Relaxed structures from a DFT study of an adlayer of atomic O on Si-terminated C49-TiSi2(021) (axes a < c < b)

They can include metastable forms and reference structures, such as a clean host or a free molecule. Learned potentials proposed many of the starting structures, and made any amorphous part.

A slab (O5Si60Ti30), relaxed in rev-vdW-DF2 with the first 50 atoms held:
95
Lattice="11.7086 0 0 -1.6479 11.592 0 0 0 25" pbc="T T F"
Si 1.822 2.099 6
Si 10.859 4.418 6
Si 8.188 6.736 6
Si 5.517 9.055 6
Si 2.845 11.373 6
Si 8.806 2.053 6.371
Si 6.135 4.371 6.371
Si 3.464 6.689 6.371
Si 0.793 9.008 6.371
Si 9.83 11.326 6.371
Ti 7.108 0.096 7.026
Ti 4.437 2.414 7.026
Ti 1.766 4.732 7.026
Ti -0.906 7.051 7.026
Ti 8.132 9.369 7.026
Ti 11.299 2.226 7.299
Ti 8.627 4.544 7.299
Ti 5.956 6.863 7.299
Ti 3.285 9.181 7.299
Ti 0.614 11.499 7.299
Si 9.6 0.269 7.954
Si 6.929 2.587 7.954
Si 4.258 4.906 7.954
Si 1.586 7.224 7.954
Si -1.085 9.543 7.954
Si 4.876 0.222 8.325
Si 2.205 2.541 8.325
Si -0.466 4.859 8.325
Si 8.571 7.177 8.325
Si 5.9 9.496 8.325
Si 0.732 0.844 9.162
Si 9.77 3.162 9.162
Si 7.098 5.481 9.162
Si 4.427 7.799 9.162
Si 1.756 10.117 9.162
Si 7.717 0.797 9.533
Si 5.045 3.115 9.533
Si 2.374 5.434 9.533
Si -0.297 7.752 9.533
Si 8.74 10.07 9.533
Ti 3.347 1.158 10.188
Ti 0.676 3.477 10.188
Ti 9.713 5.795 10.188
Ti 7.042 8.114 10.188
Ti 4.371 10.432 10.188
Ti 10.209 0.97 10.46
Ti 7.538 3.289 10.46
Ti 4.866 5.607 10.46
Ti 2.195 7.926 10.46
Ti -0.476 10.244 10.46
Si 5.85 1.342 11.128
Si 3.16 3.666 11.139
Si 0.495 5.981 11.136
Si 6.875 10.604 11.136
Si 9.548 8.287 11.163
Si 1.091 1.269 11.485
Si 10.173 3.613 11.496
Si 7.469 5.908 11.48
Si 4.805 8.225 11.469
Si 2.134 10.559 11.473
Si 0.687 8.917 12.344
Si 8.706 1.91 12.35
Si 6.015 4.24 12.373
Si 3.324 6.556 12.36
Si 9.722 11.145 12.387
Si 3.926 1.84 12.684
Si 1.213 4.163 12.744
Si 10.273 6.393 12.726
Si 7.615 8.761 12.692
Si 4.966 11.101 12.678
Ti 11.244 2.172 13.322
Ti 8.578 4.453 13.293
Ti 5.886 6.815 13.306
Ti 3.283 9.144 13.284
Ti 0.57 11.475 13.324
Ti 1.002 6.769 13.698
Ti 6.413 1.984 13.779
Ti 3.713 4.329 13.794
Ti 7.439 11.231 13.789
Ti 10.217 8.798 13.884
Si 2 2.307 14.312
Si 8.283 6.873 14.32
Si 5.669 9.217 14.345
Si 3.026 11.575 14.298
Si -0.577 4.716 14.367
Si 8.918 2.152 14.666
Si 6.236 4.493 14.694
Si 3.49 6.846 14.683
Si 1.163 9.34 14.745
Si 9.957 11.356 14.702
O 0.147 8.026 15.068
O 5.585 1.026 15.204
O 2.898 3.368 15.219
O 9.187 7.888 15.238
O 6.604 10.281 15.204

A slab (O8Si60Ti30), relaxed in rev-vdW-DF2 with the first 50 atoms held:
98
Lattice="11.7086 0 0 -1.6479 11.592 0 0 0 25" pbc="T T F"
Si 1.822 2.099 6
Si 10.859 4.418 6
Si 8.188 6.736 6
Si 5.517 9.055 6
Si 2.845 11.373 6
Si 8.806 2.053 6.371
Si 6.135 4.371 6.371
Si 3.464 6.689 6.371
Si 0.793 9.008 6.371
Si 9.83 11.326 6.371
Ti 7.108 0.096 7.026
Ti 4.437 2.414 7.026
Ti 1.766 4.732 7.026
Ti -0.906 7.051 7.026
Ti 8.132 9.369 7.026
Ti 11.299 2.226 7.299
Ti 8.627 4.544 7.299
Ti 5.956 6.863 7.299
Ti 3.285 9.181 7.299
Ti 0.614 11.499 7.299
Si 9.6 0.269 7.954
Si 6.929 2.587 7.954
Si 4.258 4.906 7.954
Si 1.586 7.224 7.954
Si -1.085 9.543 7.954
Si 4.876 0.222 8.325
Si 2.205 2.541 8.325
Si -0.466 4.859 8.325
Si 8.571 7.177 8.325
Si 5.9 9.496 8.325
Si 0.732 0.844 9.162
Si 9.77 3.162 9.162
Si 7.098 5.481 9.162
Si 4.427 7.799 9.162
Si 1.756 10.117 9.162
Si 7.717 0.797 9.533
Si 5.045 3.115 9.533
Si 2.374 5.434 9.533
Si -0.297 7.752 9.533
Si 8.74 10.07 9.533
Ti 3.347 1.158 10.188
Ti 0.676 3.477 10.188
Ti 9.713 5.795 10.188
Ti 7.042 8.114 10.188
Ti 4.371 10.432 10.188
Ti 10.209 0.97 10.46
Ti 7.538 3.289 10.46
Ti 4.866 5.607 10.46
Ti 2.195 7.926 10.46
Ti -0.476 10.244 10.46
Si 3.18 3.661 11.139
Si 6.864 10.629 11.126
Si 5.827 1.366 11.154
Si 0.503 5.963 11.154
Si 9.559 8.271 11.169
Si 4.769 8.252 11.443
Si 1.134 1.291 11.497
Si 10.149 3.579 11.471
Si 7.489 5.904 11.459
Si 2.129 10.521 11.488
Si 8.636 1.935 12.354
Si 3.379 6.561 12.401
Si 0.701 8.815 12.378
Si 9.723 11.185 12.352
Si 6.032 4.327 12.476
Si 3.853 1.81 12.727
Si 1.245 4.044 12.71
Si 10.278 6.406 12.738
Si 7.651 8.85 12.652
Si 4.916 11.137 12.708
Ti 5.965 6.966 13.165
Ti 11.216 2.128 13.291
Ti 8.603 4.469 13.292
Ti 0.561 11.409 13.303
Ti 3.29 9.084 13.386
Ti 6.255 2.106 13.842
Ti 3.683 4.312 13.757
Ti 1.142 6.466 13.81
Ti 10.14 8.938 13.808
Ti 7.441 11.309 13.78
Si 5.721 9.357 14.228
Si 11.06 4.525 14.273
Si 2.987 11.565 14.317
Si 2.052 2.343 14.367
Si 8.264 6.841 14.406
Si 8.807 2.176 14.668
Si 0.915 9.011 14.699
Si 9.96 11.442 14.67
Si 6.255 5.085 14.869
Si 3.818 7.089 14.949
O 2.886 5.72 15.045
O 5.45 1.052 15.25
O 5.337 3.782 15.153
O 0.21 5.535 15.235
O 9.24 7.918 15.156
O 6.65 10.32 15.201
O 5.401 6.497 15.313
O 7.835 5.403 15.371

A slab (O8Si60Ti30), relaxed in rev-vdW-DF2 with the first 50 atoms held:
98
Lattice="11.7086 0 0 -1.6479 11.592 0 0 0 25" pbc="T T F"
Si 1.822 2.099 6
Si 10.859 4.418 6
Si 8.188 6.736 6
Si 5.517 9.055 6
Si 2.845 11.373 6
Si 8.806 2.053 6.371
Si 6.135 4.371 6.371
Si 3.464 6.689 6.371
Si 0.793 9.008 6.371
Si 9.83 11.326 6.371
Ti 7.108 0.096 7.026
Ti 4.437 2.414 7.026
Ti 1.766 4.732 7.026
Ti -0.906 7.051 7.026
Ti 8.132 9.369 7.026
Ti 11.299 2.226 7.299
Ti 8.627 4.544 7.299
Ti 5.956 6.863 7.299
Ti 3.285 9.181 7.299
Ti 0.614 11.499 7.299
Si 9.6 0.269 7.954
Si 6.929 2.587 7.954
Si 4.258 4.906 7.954
Si 1.586 7.224 7.954
Si -1.085 9.543 7.954
Si 4.876 0.222 8.325
Si 2.205 2.541 8.325
Si -0.466 4.859 8.325
Si 8.571 7.177 8.325
Si 5.9 9.496 8.325
Si 0.732 0.844 9.162
Si 9.77 3.162 9.162
Si 7.098 5.481 9.162
Si 4.427 7.799 9.162
Si 1.756 10.117 9.162
Si 7.717 0.797 9.533
Si 5.045 3.115 9.533
Si 2.374 5.434 9.533
Si -0.297 7.752 9.533
Si 8.74 10.07 9.533
Ti 3.347 1.158 10.188
Ti 0.676 3.477 10.188
Ti 9.713 5.795 10.188
Ti 7.042 8.114 10.188
Ti 4.371 10.432 10.188
Ti 10.209 0.97 10.46
Ti 7.538 3.289 10.46
Ti 4.866 5.607 10.46
Ti 2.195 7.926 10.46
Ti -0.476 10.244 10.46
Si 6.86 10.625 11.122
Si 5.834 1.355 11.184
Si 3.19 3.667 11.168
Si 0.505 5.966 11.166
Si 9.544 8.274 11.19
Si 1.117 1.26 11.473
Si 10.137 3.589 11.46
Si 7.478 5.906 11.468
Si 4.795 8.281 11.453
Si 2.144 10.507 11.484
Si 8.594 1.945 12.334
Si 9.735 11.168 12.35
Si 3.406 6.567 12.404
Si 0.718 8.789 12.381
Si 5.999 4.357 12.502
Si 3.86 1.787 12.697
Si 1.224 4.053 12.673
Si 10.274 6.397 12.735
Si 7.624 8.88 12.719
Si 4.944 11.113 12.754
Ti 11.19 2.15 13.248
Ti 5.948 6.99 13.175
Ti 8.602 4.458 13.303
Ti 0.586 11.371 13.293
Ti 3.318 9.085 13.381
Ti 7.506 11.382 13.613
Ti 1.161 6.439 13.835
Ti 10.16 8.949 13.811
Ti 6.224 2.133 13.886
Ti 3.58 4.235 13.926
Si 1.826 2.103 14.347
Si 11.044 4.483 14.297
Si 2.967 11.553 14.326
Si 8.28 6.865 14.374
Si 5.85 9.52 14.354
Si 8.799 2.154 14.654
Si 0.949 8.991 14.7
Si 9.968 11.46 14.681
Si 6.25 5.107 14.874
Si 3.842 7.143 14.952
O 2.85 5.824 15.077
O 5.439 3.755 15.212
O 0.193 5.512 15.234
O 9.257 7.92 15.155
O 5.439 1.029 15.261
O 2.713 3.127 15.256
O 7.853 5.42 15.317
O 5.408 6.513 15.334

A slab (O8Si60Ti30), relaxed in rev-vdW-DF2 with the first 50 atoms held:
98
Lattice="11.7086 0 0 -1.6479 11.592 0 0 0 25" pbc="T T F"
Si 1.822 2.099 6
Si 10.859 4.418 6
Si 8.188 6.736 6
Si 5.517 9.055 6
Si 2.845 11.373 6
Si 8.806 2.053 6.371
Si 6.135 4.371 6.371
Si 3.464 6.689 6.371
Si 0.793 9.008 6.371
Si 9.83 11.326 6.371
Ti 7.108 0.096 7.026
Ti 4.437 2.414 7.026
Ti 1.766 4.732 7.026
Ti -0.906 7.051 7.026
Ti 8.132 9.369 7.026
Ti 11.299 2.226 7.299
Ti 8.627 4.544 7.299
Ti 5.956 6.863 7.299
Ti 3.285 9.181 7.299
Ti 0.614 11.499 7.299
Si 9.6 0.269 7.954
Si 6.929 2.587 7.954
Si 4.258 4.906 7.954
Si 1.586 7.224 7.954
Si -1.085 9.543 7.954
Si 4.876 0.222 8.325
Si 2.205 2.541 8.325
Si -0.466 4.859 8.325
Si 8.571 7.177 8.325
Si 5.9 9.496 8.325
Si 0.732 0.844 9.162
Si 9.77 3.162 9.162
Si 7.098 5.481 9.162
Si 4.427 7.799 9.162
Si 1.756 10.117 9.162
Si 7.717 0.797 9.533
Si 5.045 3.115 9.533
Si 2.374 5.434 9.533
Si -0.297 7.752 9.533
Si 8.74 10.07 9.533
Ti 3.347 1.158 10.188
Ti 0.676 3.477 10.188
Ti 9.713 5.795 10.188
Ti 7.042 8.114 10.188
Ti 4.371 10.432 10.188
Ti 10.209 0.97 10.46
Ti 7.538 3.289 10.46
Ti 4.866 5.607 10.46
Ti 2.195 7.926 10.46
Ti -0.476 10.244 10.46
Si 6.865 10.625 11.146
Si 5.84 1.345 11.174
Si 3.187 3.663 11.156
Si 0.499 5.976 11.156
Si 9.55 8.284 11.205
Si 10.129 3.58 11.448
Si 1.131 1.271 11.471
Si 7.477 5.896 11.467
Si 4.793 8.289 11.468
Si 2.161 10.519 11.494
Si 8.626 1.893 12.343
Si 9.769 11.205 12.334
Si 3.381 6.592 12.396
Si 0.673 8.803 12.391
Si 5.97 4.335 12.469
Si 3.908 1.784 12.74
Si 1.216 4.081 12.666
Si 10.266 6.406 12.726
Si 7.592 8.826 12.695
Si 4.942 11.128 12.844
Ti 5.929 6.934 13.175
Ti 11.189 2.181 13.25
Ti 8.616 4.449 13.276
Ti 0.632 11.365 13.295
Ti 3.291 9.108 13.392
Ti 7.622 11.251 13.717
Ti 6.323 2.187 13.796
Ti 3.53 4.289 13.832
Ti 1.132 6.476 13.84
Ti 10.022 9.087 13.897
Si 1.9 2.168 14.271
Si 11.029 4.522 14.281
Si 5.827 9.445 14.348
Si 4.744 0.133 14.369
Si 8.252 6.821 14.379
Si 0.108 0.16 14.713
Si 8.866 2.108 14.656
Si 0.888 9.037 14.702
Si 6.268 5.009 14.869
Si 3.833 7.106 14.941
O 2.791 5.832 15.063
O 9.009 10.563 15.073
O 2.743 3.179 15.231
O 5.657 3.555 15.216
O 0.154 5.554 15.234
O 9.22 7.858 15.163
O 7.86 5.366 15.306
O 5.367 6.374 15.332

A slab (O10Si60Ti30), relaxed in rev-vdW-DF2 with the first 50 atoms held:
100
Lattice="11.7086 0 0 -1.6479 11.592 0 0 0 25" pbc="T T F"
Si 1.822 2.099 6
Si 10.859 4.418 6
Si 8.188 6.736 6
Si 5.517 9.055 6
Si 2.845 11.373 6
Si 8.806 2.053 6.371
Si 6.135 4.371 6.371
Si 3.464 6.689 6.371
Si 0.793 9.008 6.371
Si 9.83 11.326 6.371
Ti 7.108 0.096 7.026
Ti 4.437 2.414 7.026
Ti 1.766 4.732 7.026
Ti -0.906 7.051 7.026
Ti 8.132 9.369 7.026
Ti 11.299 2.226 7.299
Ti 8.627 4.544 7.299
Ti 5.956 6.863 7.299
Ti 3.285 9.181 7.299
Ti 0.614 11.499 7.299
Si 9.6 0.269 7.954
Si 6.929 2.587 7.954
Si 4.258 4.906 7.954
Si 1.586 7.224 7.954
Si -1.085 9.543 7.954
Si 4.876 0.222 8.325
Si 2.205 2.541 8.325
Si -0.466 4.859 8.325
Si 8.571 7.177 8.325
Si 5.9 9.496 8.325
Si 0.732 0.844 9.162
Si 9.77 3.162 9.162
Si 7.098 5.481 9.162
Si 4.427 7.799 9.162
Si 1.756 10.117 9.162
Si 7.717 0.797 9.533
Si 5.045 3.115 9.533
Si 2.374 5.434 9.533
Si -0.297 7.752 9.533
Si 8.74 10.07 9.533
Ti 3.347 1.158 10.188
Ti 0.676 3.477 10.188
Ti 9.713 5.795 10.188
Ti 7.042 8.114 10.188
Ti 4.371 10.432 10.188
Ti 10.209 0.97 10.46
Ti 7.538 3.289 10.46
Ti 4.866 5.607 10.46
Ti 2.195 7.926 10.46
Ti -0.476 10.244 10.46
Si 5.827 1.366 11.163
Si 3.186 3.667 11.169
Si 0.501 5.961 11.158
Si 9.563 8.28 11.207
Si 6.874 10.631 11.155
Si 4.764 8.246 11.439
Si 1.117 1.273 11.466
Si 10.116 3.579 11.451
Si 7.479 5.893 11.463
Si 2.134 10.489 11.467
Si 8.615 1.878 12.365
Si 3.386 6.55 12.414
Si 0.647 8.786 12.391
Si 9.739 11.222 12.355
Si 6.006 4.337 12.491
Si 3.882 1.789 12.694
Si 1.221 4.072 12.678
Si 10.27 6.388 12.724
Si 7.625 8.823 12.672
Si 4.916 11.135 12.697
Ti 11.171 2.196 13.249
Ti 5.941 6.953 13.161
Ti 8.602 4.444 13.286
Ti 0.63 11.373 13.253
Ti 3.269 9.091 13.361
Ti 1.142 6.471 13.835
Ti 6.243 2.115 13.88
Ti 3.585 4.234 13.913
Ti 10.02 9.115 13.936
Ti 7.58 11.197 13.909
Si 5.662 9.357 14.223
Si 1.844 2.101 14.325
Si 11.041 4.531 14.283
Si 2.984 11.541 14.324
Si 8.257 6.805 14.396
Si 0.179 0.197 14.693
Si 8.828 2.12 14.675
Si 0.873 9.045 14.708
Si 6.222 5.095 14.879
Si 3.821 7.127 14.935
O 2.829 5.818 15.079
O 5.418 3.735 15.195
O 0.171 5.555 15.239
O 9.228 7.846 15.166
O 9.192 10.555 15.153
O 5.464 1.009 15.256
O 2.703 3.124 15.251
O 7.823 5.368 15.338
O 5.385 6.508 15.347
O 6.56 10.25 15.254

A slab (O10Si60Ti30), relaxed in rev-vdW-DF2 with the first 50 atoms held:
100
Lattice="11.7086 0 0 -1.6479 11.592 0 0 0 25" pbc="T T F"
Si 1.822 2.099 6
Si 10.859 4.418 6
Si 8.188 6.736 6
Si 5.517 9.055 6
Si 2.845 11.373 6
Si 8.806 2.053 6.371
Si 6.135 4.371 6.371
Si 3.464 6.689 6.371
Si 0.793 9.008 6.371
Si 9.83 11.326 6.371
Ti 7.108 0.096 7.026
Ti 4.437 2.414 7.026
Ti 1.766 4.732 7.026
Ti -0.906 7.051 7.026
Ti 8.132 9.369 7.026
Ti 11.299 2.226 7.299
Ti 8.627 4.544 7.299
Ti 5.956 6.863 7.299
Ti 3.285 9.181 7.299
Ti 0.614 11.499 7.299
Si 9.6 0.269 7.954
Si 6.929 2.587 7.954
Si 4.258 4.906 7.954
Si 1.586 7.224 7.954
Si -1.085 9.543 7.954
Si 4.876 0.222 8.325
Si 2.205 2.541 8.325
Si -0.466 4.859 8.325
Si 8.571 7.177 8.325
Si 5.9 9.496 8.325
Si 0.732 0.844 9.162
Si 9.77 3.162 9.162
Si 7.098 5.481 9.162
Si 4.427 7.799 9.162
Si 1.756 10.117 9.162
Si 7.717 0.797 9.533
Si 5.045 3.115 9.533
Si 2.374 5.434 9.533
Si -0.297 7.752 9.533
Si 8.74 10.07 9.533
Ti 3.347 1.158 10.188
Ti 0.676 3.477 10.188
Ti 9.713 5.795 10.188
Ti 7.042 8.114 10.188
Ti 4.371 10.432 10.188
Ti 10.209 0.97 10.46
Ti 7.538 3.289 10.46
Ti 4.866 5.607 10.46
Ti 2.195 7.926 10.46
Ti -0.476 10.244 10.46
Si 5.83 1.337 11.171
Si 3.17 3.667 11.165
Si 0.504 5.984 11.17
Si 9.553 8.289 11.17
Si 6.873 10.626 11.164
Si 10.135 3.587 11.443
Si 1.148 1.305 11.515
Si 7.474 5.866 11.453
Si 4.799 8.268 11.466
Si 2.144 10.546 11.451
Si 8.655 1.915 12.334
Si 0.696 8.838 12.342
Si 9.767 11.235 12.434
Si 5.997 4.293 12.546
Si 3.412 6.619 12.454
Si 1.211 4.121 12.626
Si 7.676 8.845 12.631
Si 3.889 1.838 12.677
Si 10.269 6.437 12.715
Si 4.961 11.073 12.744
Ti 6.037 6.899 13.18
Ti 11.186 2.227 13.265
Ti 8.624 4.499 13.265
Ti 3.216 9.191 13.317
Ti 0.642 11.384 13.303
Ti 6.417 2.056 13.757
Ti 3.474 4.32 13.773
Ti 1.177 6.551 13.835
Ti 10.138 8.968 13.797
Ti 7.433 11.275 13.786
Si 4.714 0.079 14.234
Si -0.635 4.563 14.266
Si 8.268 6.881 14.427
Si 5.655 9.089 14.472
Si 8.865 2.169 14.648
Si 1.524 2.214 14.684
Si 0.9 9.043 14.658
Si -1.624 11.471 14.806
Si 4.099 6.914 14.852
Si 6.458 4.638 15.143
O 2.837 5.942 15.141
O 1.663 0.587 15.222
O 5.504 1.138 15.207
O 2.719 3.192 15.173
O 0.207 5.581 15.222
O 9.257 7.961 15.157
O 6.579 10.245 15.173
O 8.026 5.382 15.289
O 5.51 6.091 15.303
O 4.239 8.507 15.399

A slab (O10Si60Ti30), relaxed in rev-vdW-DF2 with the first 50 atoms held:
100
Lattice="11.7086 0 0 -1.6479 11.592 0 0 0 25" pbc="T T F"
Si 1.822 2.099 6
Si 10.859 4.418 6
Si 8.188 6.736 6
Si 5.517 9.055 6
Si 2.845 11.373 6
Si 8.806 2.053 6.371
Si 6.135 4.371 6.371
Si 3.464 6.689 6.371
Si 0.793 9.008 6.371
Si 9.83 11.326 6.371
Ti 7.108 0.096 7.026
Ti 4.437 2.414 7.026
Ti 1.766 4.732 7.026
Ti -0.906 7.051 7.026
Ti 8.132 9.369 7.026
Ti 11.299 2.226 7.299
Ti 8.627 4.544 7.299
Ti 5.956 6.863 7.299
Ti 3.285 9.181 7.299
Ti 0.614 11.499 7.299
Si 9.6 0.269 7.954
Si 6.929 2.587 7.954
Si 4.258 4.906 7.954
Si 1.586 7.224 7.954
Si -1.085 9.543 7.954
Si 4.876 0.222 8.325
Si 2.205 2.541 8.325
Si -0.466 4.859 8.325
Si 8.571 7.177 8.325
Si 5.9 9.496 8.325
Si 0.732 0.844 9.162
Si 9.77 3.162 9.162
Si 7.098 5.481 9.162
Si 4.427 7.799 9.162
Si 1.756 10.117 9.162
Si 7.717 0.797 9.533
Si 5.045 3.115 9.533
Si 2.374 5.434 9.533
Si -0.297 7.752 9.533
Si 8.74 10.07 9.533
Ti 3.347 1.158 10.188
Ti 0.676 3.477 10.188
Ti 9.713 5.795 10.188
Ti 7.042 8.114 10.188
Ti 4.371 10.432 10.188
Ti 10.209 0.97 10.46
Ti 7.538 3.289 10.46
Ti 4.866 5.607 10.46
Ti 2.195 7.926 10.46
Ti -0.476 10.244 10.46
Si 6.861 10.626 11.128
Si 5.827 1.373 11.168
Si 3.171 3.672 11.166
Si 0.498 5.972 11.181
Si 9.567 8.274 11.207
Si 4.768 8.228 11.432
Si 1.095 1.245 11.467
Si 10.137 3.574 11.464
Si 7.471 5.897 11.461
Si 2.136 10.508 11.472
Si 8.614 1.924 12.35
Si 0.724 8.803 12.348
Si 3.348 6.535 12.417
Si 9.725 11.111 12.391
Si 5.99 4.345 12.493
Si 3.857 1.815 12.697
Si 1.207 4.065 12.691
Si 10.251 6.372 12.748
Si 7.635 8.846 12.653
Si 4.937 11.145 12.709
Ti 5.944 6.966 13.168
Ti 11.196 2.105 13.255
Ti 8.576 4.45 13.275
Ti 0.577 11.409 13.262
Ti 3.348 9.096 13.352
Ti 7.46 11.306 13.788
Ti 6.229 2.131 13.877
Ti 3.552 4.247 13.923
Ti 10.332 8.808 13.938
Ti 1.02 6.542 13.953
Si 5.729 9.367 14.246
Si 1.834 2.131 14.343
Si 10.995 4.41 14.308
Si 2.966 11.567 14.307
Si 8.238 6.817 14.412
Si 8.812 2.182 14.668
Si 1.208 9.326 14.689
Si 10.016 11.397 14.714
Si 6.205 5.108 14.887
Si 3.796 7.127 14.896
O 2.758 5.87 15.111
O 5.402 3.747 15.196
O 9.177 7.885 15.188
O 0.173 8.098 15.159
O 6.678 10.315 15.212
O 5.437 1.021 15.258
O 2.687 3.156 15.276
O 0.095 5.429 15.274
O 7.799 5.39 15.357
O 5.341 6.508 15.354

A slab (O10Si60Ti30), relaxed in rev-vdW-DF2 with the first 50 atoms held:
100
Lattice="11.7086 0 0 -1.6479 11.592 0 0 0 25" pbc="T T F"
Si 1.822 2.099 6
Si 10.859 4.418 6
Si 8.188 6.736 6
Si 5.517 9.055 6
Si 2.845 11.373 6
Si 8.806 2.053 6.371
Si 6.135 4.371 6.371
Si 3.464 6.689 6.371
Si 0.793 9.008 6.371
Si 9.83 11.326 6.371
Ti 7.108 0.096 7.026
Ti 4.437 2.414 7.026
Ti 1.766 4.732 7.026
Ti -0.906 7.051 7.026
Ti 8.132 9.369 7.026
Ti 11.299 2.226 7.299
Ti 8.627 4.544 7.299
Ti 5.956 6.863 7.299
Ti 3.285 9.181 7.299
Ti 0.614 11.499 7.299
Si 9.6 0.269 7.954
Si 6.929 2.587 7.954
Si 4.258 4.906 7.954
Si 1.586 7.224 7.954
Si -1.085 9.543 7.954
Si 4.876 0.222 8.325
Si 2.205 2.541 8.325
Si -0.466 4.859 8.325
Si 8.571 7.177 8.325
Si 5.9 9.496 8.325
Si 0.732 0.844 9.162
Si 9.77 3.162 9.162
Si 7.098 5.481 9.162
Si 4.427 7.799 9.162
Si 1.756 10.117 9.162
Si 7.717 0.797 9.533
Si 5.045 3.115 9.533
Si 2.374 5.434 9.533
Si -0.297 7.752 9.533
Si 8.74 10.07 9.533
Ti 3.347 1.158 10.188
Ti 0.676 3.477 10.188
Ti 9.713 5.795 10.188
Ti 7.042 8.114 10.188
Ti 4.371 10.432 10.188
Ti 10.209 0.97 10.46
Ti 7.538 3.289 10.46
Ti 4.866 5.607 10.46
Ti 2.195 7.926 10.46
Ti -0.476 10.244 10.46
Si 6.854 10.642 11.14
Si 5.845 1.347 11.183
Si 3.152 3.655 11.175
Si 0.494 5.987 11.203
Si 9.558 8.268 11.256
Si 1.12 1.223 11.458
Si 10.184 3.631 11.489
Si 7.436 5.892 11.455
Si 4.798 8.261 11.454
Si 2.162 10.539 11.515
Si 8.685 1.964 12.31
Si 0.743 8.814 12.346
Si 3.333 6.578 12.382
Si 9.716 11.091 12.4
Si 5.946 4.288 12.511
Si 1.199 4.092 12.637
Si 10.271 6.392 12.739
Si 7.578 8.889 12.71
Si 3.932 1.807 12.765
Si 4.914 11.101 12.809
Ti 11.27 2.111 13.2
Ti 8.563 4.502 13.208
Ti 5.934 6.941 13.178
Ti 0.569 11.422 13.315
Ti 3.368 9.077 13.384
Ti 7.404 11.493 13.736
Ti 3.473 4.34 13.788
Ti 6.533 2.07 13.881
Ti 10.357 8.831 13.936
Ti 1.007 6.531 13.954
Si 1.851 2.184 14.34
Si 8.271 6.846 14.348
Si 4.75 0.152 14.397
Si 5.867 9.46 14.368
Si 1.222 9.283 14.691
Si 9.936 11.419 14.718
Si 9.156 2.447 14.763
Si 6.321 4.925 14.889
Si 3.838 7.053 14.887
Si -0.509 3.844 15
O 8.095 1.209 15.1
O 2.71 5.872 15.091
O 0.165 8.055 15.148
O 2.752 3.229 15.213
O 0.073 5.31 15.24
O 9.17 7.925 15.156
O 5.948 3.427 15.329
O 7.894 5.412 15.27
O 5.342 6.252 15.309
O 9.959 3.286 16.008

A slab (O13Si60Ti30), relaxed in rev-vdW-DF2 with the first 50 atoms held:
103
Lattice="11.7086 0 0 -1.6479 11.592 0 0 0 25" pbc="T T F"
Si 1.822 2.099 6
Si 10.859 4.418 6
Si 8.188 6.736 6
Si 5.517 9.055 6
Si 2.845 11.373 6
Si 8.806 2.053 6.371
Si 6.135 4.371 6.371
Si 3.464 6.689 6.371
Si 0.793 9.008 6.371
Si 9.83 11.326 6.371
Ti 7.108 0.096 7.026
Ti 4.437 2.414 7.026
Ti 1.766 4.732 7.026
Ti -0.906 7.051 7.026
Ti 8.132 9.369 7.026
Ti 11.299 2.226 7.299
Ti 8.627 4.544 7.299
Ti 5.956 6.863 7.299
Ti 3.285 9.181 7.299
Ti 0.614 11.499 7.299
Si 9.6 0.269 7.954
Si 6.929 2.587 7.954
Si 4.258 4.906 7.954
Si 1.586 7.224 7.954
Si -1.085 9.543 7.954
Si 4.876 0.222 8.325
Si 2.205 2.541 8.325
Si -0.466 4.859 8.325
Si 8.571 7.177 8.325
Si 5.9 9.496 8.325
Si 0.732 0.844 9.162
Si 9.77 3.162 9.162
Si 7.098 5.481 9.162
Si 4.427 7.799 9.162
Si 1.756 10.117 9.162
Si 7.717 0.797 9.533
Si 5.045 3.115 9.533
Si 2.374 5.434 9.533
Si -0.297 7.752 9.533
Si 8.74 10.07 9.533
Ti 3.347 1.158 10.188
Ti 0.676 3.477 10.188
Ti 9.713 5.795 10.188
Ti 7.042 8.114 10.188
Ti 4.371 10.432 10.188
Ti 10.209 0.97 10.46
Ti 7.538 3.289 10.46
Ti 4.866 5.607 10.46
Ti 2.195 7.926 10.46
Ti -0.476 10.244 10.46
Si 6.883 10.618 11.119
Si 5.82 1.367 11.188
Si 3.187 3.661 11.171
Si 0.5 5.977 11.158
Si 9.554 8.293 11.184
Si 10.1 3.583 11.436
Si 4.784 8.249 11.43
Si 1.128 1.282 11.463
Si 7.498 5.889 11.467
Si 2.12 10.485 11.479
Si 8.637 1.876 12.435
Si 3.403 6.56 12.392
Si 0.629 8.796 12.383
Si 9.757 11.281 12.448
Si 6.022 4.344 12.479
Si 7.611 8.805 12.649
Si 3.847 1.781 12.737
Si 1.236 4.132 12.654
Si 10.238 6.431 12.724
Si 4.92 11.072 12.679
Ti 11.217 2.275 13.187
Ti 5.939 6.933 13.151
Ti 8.633 4.423 13.325
Ti 0.591 11.364 13.282
Ti 3.247 9.042 13.358
Ti 3.633 4.287 13.848
Ti 1.192 6.501 13.827
Ti 9.996 9.075 13.844
Ti 7.433 11.133 13.782
Ti 6.279 2.196 13.865
Si 4.726 -0.001 14.235
Si 5.65 9.289 14.21
Si 11.035 4.636 14.255
Si 1.805 2.165 14.411
Si 8.24 6.833 14.411
Si 9.009 2.124 14.78
Si 0.846 9.069 14.779
Si 11.584 0.354 14.855
Si 6.247 5.102 14.873
Si 3.848 7.088 14.904
O 2.057 10.372 14.886
O 2.851 5.787 15.059
O 5.522 0.955 15.245
O 2.77 3.16 15.217
O 5.499 3.703 15.175
O 0.207 5.604 15.234
O 9.209 7.879 15.172
O 6.54 10.221 15.221
O 9.19 10.558 15.16
O 1.462 0.666 15.301
O 10.668 1.698 15.322
O 7.842 5.389 15.342
O 5.391 6.49 15.387
